Relaxed structures from a DFT study of an adlayer of NO on Ru(0001)

They can include metastable forms and reference structures, such as a clean host or a free molecule. Learned potentials proposed many of the starting structures, and made any amorphous part.

A slab (N12O12Ru64), relaxed in rev-vdW-DF2 with the first 32 atoms held:
88
Lattice="10.8425 0 0 -5.4212 9.3898 0 0 0 22.5" pbc="T T F"
Ru 0 1.565 6
Ru 2.711 1.565 6
Ru 5.421 1.565 6
Ru 8.132 1.565 6
Ru -1.355 3.912 6
Ru 1.355 3.912 6
Ru 4.066 3.912 6
Ru 6.777 3.912 6
Ru -2.711 6.26 6
Ru 0 6.26 6
Ru 2.711 6.26 6
Ru 5.421 6.26 6
Ru -4.066 8.607 6
Ru -1.355 8.607 6
Ru 1.355 8.607 6
Ru 4.066 8.607 6
Ru 1.355 0.783 8.138
Ru 4.066 0.783 8.138
Ru 6.777 0.783 8.138
Ru 9.487 0.783 8.138
Ru 0 3.13 8.138
Ru 2.711 3.13 8.138
Ru 5.421 3.13 8.138
Ru 8.132 3.13 8.138
Ru -1.355 5.477 8.138
Ru 1.355 5.477 8.138
Ru 4.066 5.477 8.138
Ru 6.777 5.477 8.138
Ru -2.711 7.825 8.138
Ru 0 7.825 8.138
Ru 2.711 7.825 8.138
Ru 5.421 7.825 8.138
Ru -0.009 1.567 10.248
Ru 2.711 1.559 10.239
Ru 5.413 1.561 10.243
Ru -1.346 3.914 10.235
Ru 4.076 3.922 10.239
Ru -2.715 6.251 10.25
Ru 5.432 6.261 10.239
Ru -4.07 8.601 10.246
Ru -1.36 8.606 10.24
Ru 1.37 8.605 10.242
Ru 4.073 8.613 10.239
Ru 8.137 1.571 10.256
Ru 1.349 3.927 10.257
Ru 6.781 3.91 10.255
Ru 0.014 6.247 10.255
Ru 2.705 6.256 10.277
Ru 4.11 0.807 12.317
Ru 9.479 0.766 12.427
Ru 0.051 3.114 12.409
Ru 2.683 3.123 12.41
Ru -1.341 5.529 12.408
Ru 4.071 5.456 12.414
Ru 6.757 5.477 12.424
Ru -0.019 7.803 12.411
Ru 2.697 7.842 12.418
Ru 5.388 7.805 12.426
Ru 1.409 0.821 12.472
Ru 6.752 0.782 12.515
Ru 5.404 3.111 12.518
Ru 8.155 3.143 12.503
Ru -2.647 7.851 12.474
Ru 1.394 5.5 12.615
N 5.261 1.466 13.838
N 8.194 1.556 13.846
N -1.201 3.998 13.78
N 3.921 3.956 13.82
N 6.805 3.961 13.845
N 5.484 6.299 13.798
N 1.324 8.449 13.819
N 4.137 8.635 13.8
N 1.32 2.4 13.858
N -1.332 6.982 13.86
N -3.419 8.979 13.921
N 1.422 5.513 14.382
O 5.187 1.422 15.039
O 8.21 1.56 15.047
O -1.173 4.015 14.985
O 3.895 3.953 15.025
O 6.817 3.975 15.046
O 5.477 6.309 15.001
O 1.308 8.434 15.023
O 4.145 8.626 15.004
O 1.338 2.425 15.06
O -1.299 6.983 15.061
O -3.477 8.946 15.107
O 1.468 5.539 15.536

A slab (N14O14Ru64), relaxed in rev-vdW-DF2 with the first 32 atoms held:
92
Lattice="10.8425 0 0 -5.4212 9.3898 0 0 0 22.5" pbc="T T F"
Ru 0 1.565 6
Ru 2.711 1.565 6
Ru 5.421 1.565 6
Ru 8.132 1.565 6
Ru -1.355 3.912 6
Ru 1.355 3.912 6
Ru 4.066 3.912 6
Ru 6.777 3.912 6
Ru -2.711 6.26 6
Ru 0 6.26 6
Ru 2.711 6.26 6
Ru 5.421 6.26 6
Ru -4.066 8.607 6
Ru -1.355 8.607 6
Ru 1.355 8.607 6
Ru 4.066 8.607 6
Ru 1.355 0.783 8.138
Ru 4.066 0.783 8.138
Ru 6.777 0.783 8.138
Ru 9.487 0.783 8.138
Ru 0 3.13 8.138
Ru 2.711 3.13 8.138
Ru 5.421 3.13 8.138
Ru 8.132 3.13 8.138
Ru -1.355 5.477 8.138
Ru 1.355 5.477 8.138
Ru 4.066 5.477 8.138
Ru 6.777 5.477 8.138
Ru -2.711 7.825 8.138
Ru 0 7.825 8.138
Ru 2.711 7.825 8.138
Ru 5.421 7.825 8.138
Ru 0.005 1.567 10.245
Ru 2.709 1.557 10.24
Ru 5.411 1.568 10.246
Ru -1.354 3.92 10.248
Ru 1.341 3.909 10.244
Ru 4.077 3.906 10.243
Ru 6.77 3.92 10.246
Ru -0.007 6.264 10.24
Ru 2.707 6.274 10.245
Ru 5.428 6.265 10.24
Ru 1.349 8.603 10.248
Ru 4.067 8.602 10.245
Ru 8.13 1.566 10.261
Ru -2.714 6.266 10.265
Ru -4.063 8.606 10.264
Ru -1.362 8.607 10.265
Ru -0.024 3.113 12.418
Ru 5.447 3.115 12.422
Ru 2.71 3.184 12.416
Ru 1.407 5.447 12.417
Ru 4.018 5.451 12.416
Ru 2.713 7.854 12.418
Ru 1.357 0.809 12.496
Ru 4.065 0.81 12.5
Ru 6.769 0.777 12.505
Ru 9.497 0.777 12.5
Ru 8.133 3.139 12.504
Ru -1.326 5.463 12.499
Ru 6.752 5.464 12.5
Ru -2.708 7.823 12.507
Ru 0.027 7.806 12.499
Ru 5.399 7.81 12.496
N 0.032 1.627 13.84
N 5.395 1.629 13.841
N 2.715 1.726 13.829
N -1.285 3.902 13.84
N 6.708 3.903 13.841
N 0.144 6.176 13.83
N 5.284 6.176 13.829
N 4.028 8.548 13.84
N 1.399 8.552 13.84
N 8.135 1.563 13.861
N 2.711 4.694 13.859
N -2.708 6.246 13.854
N -4.071 8.61 13.854
N -1.341 8.612 13.854
O 0.037 1.629 15.039
O 5.392 1.631 15.041
O 2.713 1.754 15.029
O -1.278 3.903 15.04
O 6.705 3.905 15.041
O 0.171 6.161 15.029
O 5.259 6.163 15.029
O 1.402 8.545 15.04
O 4.029 8.543 15.039
O 8.137 1.562 15.059
O 2.712 4.694 15.058
O -2.707 6.241 15.053
O -4.074 8.612 15.052
O -1.337 8.613 15.053

A slab (N14O14Ru64), relaxed in rev-vdW-DF2 with the first 32 atoms held:
92
Lattice="10.8425 0 0 -5.4212 9.3898 0 0 0 22.5" pbc="T T F"
Ru 0 1.565 6
Ru 2.711 1.565 6
Ru 5.421 1.565 6
Ru 8.132 1.565 6
Ru -1.355 3.912 6
Ru 1.355 3.912 6
Ru 4.066 3.912 6
Ru 6.777 3.912 6
Ru -2.711 6.26 6
Ru 0 6.26 6
Ru 2.711 6.26 6
Ru 5.421 6.26 6
Ru -4.066 8.607 6
Ru -1.355 8.607 6
Ru 1.355 8.607 6
Ru 4.066 8.607 6
Ru 1.355 0.783 8.138
Ru 4.066 0.783 8.138
Ru 6.777 0.783 8.138
Ru 9.487 0.783 8.138
Ru 0 3.13 8.138
Ru 2.711 3.13 8.138
Ru 5.421 3.13 8.138
Ru 8.132 3.13 8.138
Ru -1.355 5.477 8.138
Ru 1.355 5.477 8.138
Ru 4.066 5.477 8.138
Ru 6.777 5.477 8.138
Ru -2.711 7.825 8.138
Ru 0 7.825 8.138
Ru 2.711 7.825 8.138
Ru 5.421 7.825 8.138
Ru -0.001 1.563 10.242
Ru 2.709 1.566 10.243
Ru -1.351 3.916 10.235
Ru 4.061 3.916 10.234
Ru -2.713 6.262 10.244
Ru 5.419 6.261 10.243
Ru -1.358 8.609 10.244
Ru 1.354 8.602 10.235
Ru 4.068 8.609 10.242
Ru 5.417 1.567 10.263
Ru 8.133 1.564 10.262
Ru 1.354 3.917 10.264
Ru 6.773 3.915 10.263
Ru 0 6.26 10.264
Ru 2.706 6.259 10.264
Ru -4.067 8.608 10.259
Ru -0.016 3.138 12.409
Ru 2.727 3.141 12.407
Ru -1.353 5.454 12.409
Ru 4.065 5.458 12.408
Ru 0.022 7.834 12.409
Ru 2.696 7.835 12.409
Ru 1.356 0.804 12.493
Ru 4.066 0.78 12.487
Ru 6.778 0.773 12.507
Ru 9.49 0.781 12.488
Ru 5.414 3.134 12.512
Ru 8.141 3.133 12.507
Ru 6.779 5.479 12.487
Ru -2.687 7.811 12.494
Ru 5.403 7.814 12.493
Ru 1.355 5.478 12.615
N 0.023 1.63 13.826
N 2.695 1.632 13.824
N -1.199 3.998 13.827
N 3.919 3.998 13.825
N -2.64 6.239 13.825
N 5.355 6.24 13.824
N 1.359 8.429 13.827
N -4.059 8.604 13.842
N -1.302 8.557 13.825
N 4.021 8.555 13.826
N 5.425 1.564 13.86
N 8.135 1.563 13.86
N 6.779 3.91 13.86
N 1.36 5.474 14.384
O 0.021 1.64 15.026
O 2.697 1.643 15.024
O -1.187 4.005 15.03
O 3.904 4.006 15.028
O -2.63 6.231 15.025
O 5.347 6.233 15.024
O 1.36 8.415 15.03
O -4.06 8.604 15.04
O -1.29 8.552 15.025
O 4.012 8.552 15.026
O 5.413 1.555 15.059
O 8.148 1.556 15.059
O 6.781 3.925 15.059
O 1.364 5.472 15.538

A slab (N14O14Ru64), relaxed in rev-vdW-DF2 with the first 32 atoms held:
92
Lattice="10.8425 0 0 -5.4212 9.3898 0 0 0 22.5" pbc="T T F"
Ru 0 1.565 6
Ru 2.711 1.565 6
Ru 5.421 1.565 6
Ru 8.132 1.565 6
Ru -1.355 3.912 6
Ru 1.355 3.912 6
Ru 4.066 3.912 6
Ru 6.777 3.912 6
Ru -2.711 6.26 6
Ru 0 6.26 6
Ru 2.711 6.26 6
Ru 5.421 6.26 6
Ru -4.066 8.607 6
Ru -1.355 8.607 6
Ru 1.355 8.607 6
Ru 4.066 8.607 6
Ru 1.355 0.783 8.138
Ru 4.066 0.783 8.138
Ru 6.777 0.783 8.138
Ru 9.487 0.783 8.138
Ru 0 3.13 8.138
Ru 2.711 3.13 8.138
Ru 5.421 3.13 8.138
Ru 8.132 3.13 8.138
Ru -1.355 5.477 8.138
Ru 1.355 5.477 8.138
Ru 4.066 5.477 8.138
Ru 6.777 5.477 8.138
Ru -2.711 7.825 8.138
Ru 0 7.825 8.138
Ru 2.711 7.825 8.138
Ru 5.421 7.825 8.138
Ru -0.013 1.562 10.245
Ru 2.722 1.559 10.244
Ru 5.415 1.572 10.246
Ru 8.132 1.572 10.248
Ru -1.363 3.917 10.239
Ru 1.352 3.926 10.245
Ru 4.073 3.918 10.239
Ru -0.007 6.256 10.247
Ru 2.712 6.255 10.245
Ru -4.068 8.599 10.239
Ru -1.364 8.609 10.245
Ru 4.07 8.608 10.245
Ru 6.774 3.918 10.264
Ru -2.718 6.26 10.264
Ru 5.424 6.259 10.264
Ru 1.353 8.609 10.26
Ru 1.355 0.837 12.416
Ru 4.092 0.767 12.422
Ru 9.463 0.765 12.419
Ru 0.052 3.099 12.418
Ru 2.663 3.103 12.415
Ru 1.358 5.507 12.418
Ru 6.778 0.791 12.503
Ru 5.397 3.117 12.498
Ru 8.162 3.116 12.499
Ru -1.328 5.459 12.498
Ru 4.044 5.463 12.495
Ru 6.78 5.476 12.506
Ru -0.006 7.82 12.503
Ru 2.72 7.819 12.498
Ru -2.712 7.853 12.499
Ru 5.423 7.851 12.497
N 5.353 1.555 13.84
N 8.201 1.554 13.84
N -1.21 3.828 13.829
N 3.928 3.827 13.827
N 0.043 6.204 13.839
N 2.673 6.201 13.838
N -1.381 8.67 13.84
N 4.098 8.669 13.84
N -4.062 8.769 13.829
N 1.356 2.346 13.86
N 6.78 3.898 13.854
N -2.697 6.264 13.853
N 5.417 6.262 13.853
N 1.358 8.605 13.861
O 5.35 1.557 15.04
O 8.208 1.555 15.04
O -1.184 3.814 15.029
O 3.901 3.815 15.026
O 0.047 6.198 15.039
O 2.674 6.196 15.038
O -1.384 8.673 15.04
O 4.102 8.67 15.039
O -4.063 8.797 15.028
O 1.357 2.345 15.059
O 6.78 3.894 15.053
O -2.692 6.266 15.052
O 5.413 6.263 15.052
O 1.36 8.604 15.058

A slab (N14O14Ru64), relaxed in rev-vdW-DF2 with the first 32 atoms held:
92
Lattice="10.8425 0 0 -5.4212 9.3898 0 0 0 22.5" pbc="T T F"
Ru 0 1.565 6
Ru 2.711 1.565 6
Ru 5.421 1.565 6
Ru 8.132 1.565 6
Ru -1.355 3.912 6
Ru 1.355 3.912 6
Ru 4.066 3.912 6
Ru 6.777 3.912 6
Ru -2.711 6.26 6
Ru 0 6.26 6
Ru 2.711 6.26 6
Ru 5.421 6.26 6
Ru -4.066 8.607 6
Ru -1.355 8.607 6
Ru 1.355 8.607 6
Ru 4.066 8.607 6
Ru 1.355 0.783 8.138
Ru 4.066 0.783 8.138
Ru 6.777 0.783 8.138
Ru 9.487 0.783 8.138
Ru 0 3.13 8.138
Ru 2.711 3.13 8.138
Ru 5.421 3.13 8.138
Ru 8.132 3.13 8.138
Ru -1.355 5.477 8.138
Ru 1.355 5.477 8.138
Ru 4.066 5.477 8.138
Ru 6.777 5.477 8.138
Ru -2.711 7.825 8.138
Ru 0 7.825 8.138
Ru 2.711 7.825 8.138
Ru 5.421 7.825 8.138
Ru -0.004 1.571 10.249
Ru 2.707 1.571 10.245
Ru 5.422 1.569 10.246
Ru 1.357 3.909 10.243
Ru 6.771 3.908 10.243
Ru 2.709 6.267 10.23
Ru 5.418 6.267 10.228
Ru -4.065 8.602 10.244
Ru 1.349 8.605 10.247
Ru 8.13 1.571 10.251
Ru -1.36 3.915 10.263
Ru 4.063 3.911 10.266
Ru -2.712 6.265 10.264
Ru -0.003 6.266 10.263
Ru -1.36 8.61 10.26
Ru 4.062 8.609 10.262
Ru 9.491 0.785 12.432
Ru 2.708 3.121 12.429
Ru 5.425 3.124 12.43
Ru 4.067 5.506 12.424
Ru 2.714 7.816 12.423
Ru 5.418 7.822 12.421
Ru 1.338 0.774 12.491
Ru 4.066 0.802 12.498
Ru 6.796 0.772 12.495
Ru 0.007 3.128 12.492
Ru 8.128 3.128 12.496
Ru -1.353 5.475 12.511
Ru 1.385 5.467 12.489
Ru 6.749 5.469 12.49
Ru -2.716 7.827 12.501
Ru 0.009 7.825 12.501
N -0.037 1.509 13.839
N 8.173 1.511 13.838
N 2.735 1.625 13.838
N 5.404 1.626 13.836
N 1.44 3.907 13.835
N 6.694 3.909 13.835
N 2.781 6.278 13.819
N 5.357 6.279 13.816
N -4.153 8.594 13.834
N 1.444 8.594 13.835
N -1.354 3.898 13.858
N -2.726 6.257 13.854
N 0.02 6.257 13.855
N -1.353 8.613 13.853
O -0.035 1.506 15.038
O 8.175 1.504 15.037
O 2.734 1.625 15.037
O 5.403 1.627 15.035
O 1.45 3.908 15.035
O 6.686 3.912 15.035
O 2.784 6.271 15.019
O 5.353 6.276 15.016
O -4.159 8.591 15.034
O 1.455 8.59 15.035
O -1.352 3.894 15.057
O -2.73 6.255 15.052
O 0.027 6.254 15.053
O -1.353 8.615 15.052

A slab (N16O16Ru64), relaxed in rev-vdW-DF2 with the first 32 atoms held:
96
Lattice="10.8425 0 0 -5.4212 9.3898 0 0 0 22.5" pbc="T T F"
Ru 0 1.565 6
Ru 2.711 1.565 6
Ru 5.421 1.565 6
Ru 8.132 1.565 6
Ru -1.355 3.912 6
Ru 1.355 3.912 6
Ru 4.066 3.912 6
Ru 6.777 3.912 6
Ru -2.711 6.26 6
Ru 0 6.26 6
Ru 2.711 6.26 6
Ru 5.421 6.26 6
Ru -4.066 8.607 6
Ru -1.355 8.607 6
Ru 1.355 8.607 6
Ru 4.066 8.607 6
Ru 1.355 0.783 8.138
Ru 4.066 0.783 8.138
Ru 6.777 0.783 8.138
Ru 9.487 0.783 8.138
Ru 0 3.13 8.138
Ru 2.711 3.13 8.138
Ru 5.421 3.13 8.138
Ru 8.132 3.13 8.138
Ru -1.355 5.477 8.138
Ru 1.355 5.477 8.138
Ru 4.066 5.477 8.138
Ru 6.777 5.477 8.138
Ru -2.711 7.825 8.138
Ru 0 7.825 8.138
Ru 2.711 7.825 8.138
Ru 5.421 7.825 8.138
Ru -0.004 1.567 10.253
Ru 2.707 1.567 10.253
Ru 5.418 1.567 10.253
Ru 8.128 1.567 10.253
Ru -1.359 3.915 10.253
Ru 1.351 3.915 10.253
Ru 4.062 3.914 10.253
Ru 6.773 3.915 10.253
Ru -2.715 6.262 10.253
Ru -0.004 6.262 10.253
Ru 2.707 6.262 10.253
Ru 5.417 6.262 10.253
Ru -4.07 8.609 10.253
Ru -1.359 8.61 10.253
Ru 1.352 8.61 10.253
Ru 4.062 8.61 10.253
Ru 1.358 0.781 12.495
Ru 4.069 0.781 12.494
Ru 6.779 0.781 12.495
Ru 9.49 0.781 12.495
Ru 0.002 3.128 12.494
Ru 2.713 3.128 12.495
Ru 5.423 3.128 12.495
Ru 8.134 3.129 12.495
Ru -1.353 5.476 12.495
Ru 1.357 5.476 12.495
Ru 4.068 5.476 12.495
Ru 6.778 5.476 12.495
Ru -2.708 7.824 12.495
Ru 0.002 7.824 12.495
Ru 2.713 7.823 12.495
Ru 5.424 7.823 12.495
N 0.001 1.564 13.848
N 2.712 1.565 13.847
N 5.423 1.565 13.848
N 8.133 1.565 13.847
N -1.355 3.912 13.848
N 1.356 3.912 13.847
N 4.067 3.912 13.847
N 6.777 3.912 13.847
N -2.71 6.26 13.848
N 0 6.259 13.848
N 2.711 6.259 13.848
N 5.422 6.259 13.847
N -4.065 8.607 13.848
N -1.355 8.607 13.847
N 1.356 8.607 13.848
N 4.067 8.607 13.847
O 0.003 1.563 15.046
O 2.713 1.563 15.045
O 5.424 1.564 15.046
O 8.134 1.564 15.046
O -1.353 3.911 15.046
O 1.358 3.911 15.045
O 4.068 3.911 15.046
O 6.779 3.911 15.046
O -2.708 6.259 15.046
O 0.002 6.258 15.046
O 2.712 6.258 15.046
O 5.423 6.258 15.046
O -4.064 8.606 15.046
O -1.353 8.606 15.046
O 1.357 8.606 15.046
O 4.068 8.606 15.045

A slab (N16O16Ru64), relaxed in rev-vdW-DF2 with the first 32 atoms held:
96
Lattice="10.8425 0 0 -5.4212 9.3898 0 0 0 22.5" pbc="T T F"
Ru 0 1.565 6
Ru 2.711 1.565 6
Ru 5.421 1.565 6
Ru 8.132 1.565 6
Ru -1.355 3.912 6
Ru 1.355 3.912 6
Ru 4.066 3.912 6
Ru 6.777 3.912 6
Ru -2.711 6.26 6
Ru 0 6.26 6
Ru 2.711 6.26 6
Ru 5.421 6.26 6
Ru -4.066 8.607 6
Ru -1.355 8.607 6
Ru 1.355 8.607 6
Ru 4.066 8.607 6
Ru 1.355 0.783 8.138
Ru 4.066 0.783 8.138
Ru 6.777 0.783 8.138
Ru 9.487 0.783 8.138
Ru 0 3.13 8.138
Ru 2.711 3.13 8.138
Ru 5.421 3.13 8.138
Ru 8.132 3.13 8.138
Ru -1.355 5.477 8.138
Ru 1.355 5.477 8.138
Ru 4.066 5.477 8.138
Ru 6.777 5.477 8.138
Ru -2.711 7.825 8.138
Ru 0 7.825 8.138
Ru 2.711 7.825 8.138
Ru 5.421 7.825 8.138
Ru -0.003 1.566 10.231
Ru 2.709 1.567 10.231
Ru 5.419 1.566 10.231
Ru 8.129 1.567 10.231
Ru -1.358 3.914 10.231
Ru 1.353 3.914 10.231
Ru 4.063 3.914 10.231
Ru 6.774 3.914 10.231
Ru -2.713 6.261 10.231
Ru -0.003 6.261 10.231
Ru 2.708 6.26 10.231
Ru 5.418 6.262 10.231
Ru -4.068 8.609 10.231
Ru -1.358 8.609 10.231
Ru 1.353 8.609 10.231
Ru 4.064 8.609 10.231
Ru 1.356 0.783 12.516
Ru 4.068 0.783 12.515
Ru 6.778 0.783 12.515
Ru 9.489 0.782 12.516
Ru 0.001 3.13 12.514
Ru 2.711 3.13 12.516
Ru 5.423 3.13 12.515
Ru 8.134 3.13 12.516
Ru -1.355 5.477 12.515
Ru 1.357 5.477 12.515
Ru 4.067 5.477 12.515
Ru 6.778 5.478 12.515
Ru -2.709 7.825 12.514
Ru 0.002 7.826 12.515
Ru 2.712 7.824 12.514
Ru 5.423 7.825 12.515
N 0.001 -0.001 13.881
N 2.711 -0.001 13.88
N 8.133 -0.001 13.88
N -1.355 2.347 13.881
N 1.357 2.346 13.88
N 4.067 2.347 13.88
N 6.777 2.347 13.881
N -2.71 4.694 13.882
N 0.001 4.694 13.88
N 2.712 4.694 13.881
N 5.422 4.694 13.88
N -4.065 7.041 13.88
N -1.354 7.042 13.88
N 1.357 7.042 13.88
N 4.067 7.042 13.88
N 0 9.389 13.881
O -0.001 0 15.078
O 2.71 0 15.077
O 5.42 0 15.078
O 8.131 0 15.077
O -1.356 2.348 15.078
O 1.354 2.348 15.078
O 4.065 2.348 15.077
O 6.775 2.347 15.078
O -2.711 4.696 15.079
O -0.001 4.695 15.077
O 2.71 4.696 15.078
O 5.42 4.695 15.077
O -4.066 7.042 15.077
O -1.356 7.043 15.077
O 1.355 7.043 15.077
O 4.065 7.043 15.077
